Relaxed structures: Fm-3m SrCl2(110) on Fm-3m CaO(100)

2 cells of SrCl2(110) on 6 of CaO(100), with [001] along [011]; the film is strained by +3.3% and −2.6% in the plane and −0.9% along its normal. The learned potential PET-MAD placed the film on the substrate, for up to three pairs of terminations. DFT then relaxed up to 6 Å on each side of the interface, with the rest of the substrate held and the rest of the film rigid, and the same atoms of each slab alone.

The interface (48 Ca, 32 Cl, 48 O and 16 Sr atoms), relaxed in r2SCAN+rVV10:
144
Lattice="6.7783 0 0 0 10.1675 0 0 0 50.4" pbc="T T F"
Ca 1.696 1.692 6.888
Ca 5.085 1.692 6.888
O -0.001 3.386 6.919
O 3.389 3.386 6.919
Ca 1.696 5.081 6.888
Ca 5.085 5.081 6.888
O -0.001 6.775 6.919
O 3.389 6.775 6.919
Ca 1.696 8.47 6.888
Ca 5.085 8.47 6.888
O -0.001 10.165 6.919
O 3.389 10.165 6.919
O 1.694 1.694 9.264
O 5.083 1.694 9.264
Ca 0.001 3.388 9.254
Ca 3.39 3.388 9.254
O 1.694 5.084 9.264
O 5.083 5.084 9.264
Ca 0.001 6.777 9.254
Ca 3.39 6.777 9.254
O 1.694 8.473 9.264
O 5.083 8.473 9.264
Ca 0.001 10.166 9.254
Ca 3.39 10.166 9.254
O 0 0 11.646
O 3.389 0 11.646
Ca 1.695 1.695 11.646
Ca 5.084 1.695 11.646
O 0 3.389 11.646
O 3.389 3.389 11.646
Ca 1.695 5.084 11.646
Ca 5.084 5.084 11.646
O 0 6.778 11.646
O 3.389 6.778 11.646
Ca 1.695 8.473 11.646
Ca 5.084 8.473 11.646
Ca 0 0 14.043
Ca 3.389 0 14.043
O 1.695 1.695 14.043
O 5.084 1.695 14.043
Ca 0 3.389 14.043
Ca 3.389 3.389 14.043
O 1.695 5.084 14.043
O 5.084 5.084 14.043
Ca 0 6.778 14.043
Ca 3.389 6.778 14.043
O 1.695 8.473 14.043
O 5.084 8.473 14.043
O 0 0 16.439
O 3.389 0 16.439
Ca 1.695 1.695 16.439
Ca 5.084 1.695 16.439
O 0 3.389 16.439
O 3.389 3.389 16.439
Ca 1.695 5.084 16.439
Ca 5.084 5.084 16.439
O 0 6.778 16.439
O 3.389 6.778 16.439
Ca 1.695 8.473 16.439
Ca 5.084 8.473 16.439
Ca 0 0 18.836
Ca 3.389 0 18.836
O 1.695 1.695 18.836
O 5.084 1.695 18.836
Ca 0 3.389 18.836
Ca 3.389 3.389 18.836
O 1.695 5.084 18.836
O 5.084 5.084 18.836
Ca 0 6.778 18.836
Ca 3.389 6.778 18.836
O 1.695 8.473 18.836
O 5.084 8.473 18.836
O 0.009 0.026 21.209
O 3.381 0.026 21.209
Ca 5.084 1.704 21.246
Ca 5.084 5.075 21.247
O 0.009 6.752 21.209
O 3.381 6.752 21.209
Ca 1.695 8.473 21.185
Ca 5.084 8.473 21.157
Ca 1.695 1.69 21.255
O 0.042 3.389 21.297
O 3.348 3.389 21.297
Ca 1.695 5.089 21.255
O 1.696 8.473 23.412
O 5.085 8.473 23.378
O 5.085 1.676 23.538
O 5.085 5.103 23.539
Ca 3.433 6.862 23.571
Ca 6.736 6.862 23.572
Ca 3.433 10.084 23.57
Ca 6.736 10.084 23.57
Ca 3.446 3.389 23.729
Ca 6.722 3.389 23.729
O 1.696 1.565 23.946
O 1.696 5.213 23.948
Cl 0.032 8.47 26.268
Cl 3.363 8.47 26.268
Sr 1.698 0.977 26.462
Cl 0.003 3.386 26.505
Cl 3.394 3.386 26.504
Sr 1.698 5.796 26.462
Sr 5.088 8.47 28.747
Cl 3.426 0.828 28.838
Cl 6.751 0.827 28.838
Cl 3.426 5.945 28.838
Cl 6.75 5.945 28.839
Sr 5.088 3.386 28.892
Sr 1.699 0.844 31.265
Cl 0.022 3.386 31.265
Cl 3.374 3.386 31.265
Sr 1.699 5.928 31.265
Cl 0.022 8.469 31.265
Cl 3.374 8.47 31.265
Cl 3.412 0.844 33.706
Cl 6.763 0.844 33.705
Sr 5.088 3.386 33.705
Cl 3.412 5.927 33.706
Cl 6.763 5.928 33.705
Sr 5.088 8.47 33.705
Sr 1.699 0.844 36.146
Cl 0.022 3.386 36.146
Cl 3.374 3.386 36.145
Sr 1.699 5.928 36.146
Cl 0.022 8.469 36.146
Cl 3.374 8.47 36.145
Cl 3.412 0.844 38.586
Cl 6.763 0.844 38.585
Sr 5.088 3.386 38.586
Cl 3.412 5.927 38.586
Cl 6.763 5.928 38.585
Sr 5.088 8.47 38.586
Cl 0.045 3.385 40.986
Cl 3.35 3.387 40.987
Cl 0.045 8.469 40.986
Cl 3.35 8.471 40.987
Sr 1.7 0.845 41.121
Sr 1.7 5.929 41.121
Sr 5.087 3.388 43.241
Sr 5.087 8.472 43.241
Cl 3.441 0.849 43.524
Cl 6.734 0.843 43.518
Cl 3.441 5.933 43.524
Cl 6.734 5.927 43.518

The strained slab of Fm-3m SrCl2(110) alone (32 Cl and 16 Sr atoms), relaxed in r2SCAN+rVV10:
48
Lattice="6.7783 0 0 0 10.1675 0 0 0 30.24" pbc="T T F"
Cl 0.053 3.388 6.521
Cl 3.345 3.384 6.528
Cl 0.053 8.471 6.521
Cl 3.345 8.468 6.528
Sr 1.7 0.845 6.804
Sr 1.7 5.928 6.804
Sr 5.09 3.386 8.925
Sr 5.09 8.469 8.925
Cl 3.436 0.842 9.058
Cl 6.741 0.843 9.058
Cl 3.436 5.926 9.058
Cl 6.741 5.927 9.058
Sr 1.7 0.842 11.459
Cl 0.023 3.384 11.46
Cl 3.374 3.384 11.459
Sr 1.7 5.926 11.459
Cl 0.023 8.467 11.46
Cl 3.374 8.468 11.459
Cl 3.412 0.842 13.9
Cl 6.763 0.842 13.899
Sr 5.089 3.384 13.9
Cl 3.412 5.926 13.9
Cl 6.763 5.926 13.899
Sr 5.089 8.468 13.9
Sr 1.7 0.842 16.34
Cl 0.023 3.384 16.34
Cl 3.374 3.384 16.339
Sr 1.7 5.926 16.34
Cl 0.023 8.467 16.34
Cl 3.374 8.468 16.339
Cl 3.412 0.842 18.78
Cl 6.763 0.842 18.78
Sr 5.089 3.384 18.78
Cl 3.412 5.926 18.78
Cl 6.763 5.926 18.78
Sr 5.089 8.468 18.78
Cl 0.046 3.383 21.181
Cl 3.351 3.385 21.181
Cl 0.046 8.467 21.181
Cl 3.351 8.469 21.181
Sr 1.701 0.843 21.315
Sr 1.701 5.927 21.315
Sr 5.088 3.386 23.435
Sr 5.088 8.47 23.435
Cl 3.442 0.847 23.719
Cl 6.734 0.841 23.712
Cl 3.442 5.931 23.719
Cl 6.734 5.925 23.712
